Relaxed surfaces of Te3Y2 (R-3m)

Miller indices refer to the conventional cell with roughly a = 4.3 Å, c = 31.6 Å. A slab's termination, or an adsorbate's site, needn't be the most stable one. Unless it was free, the lattice is the bulk crystal's, which may come from another functional.

A (0001) slab (Te3Y2), relaxed in r2SCAN:
5
Lattice="4.3971 0 0 -2.1985 3.808 0 0 0 22.4363" pbc="T T F"
Te 0 0 7.655
Y 2.199 1.269 9.208
Te 0 2.539 11.218
Y 0 0 13.229
Te 2.199 1.269 14.781
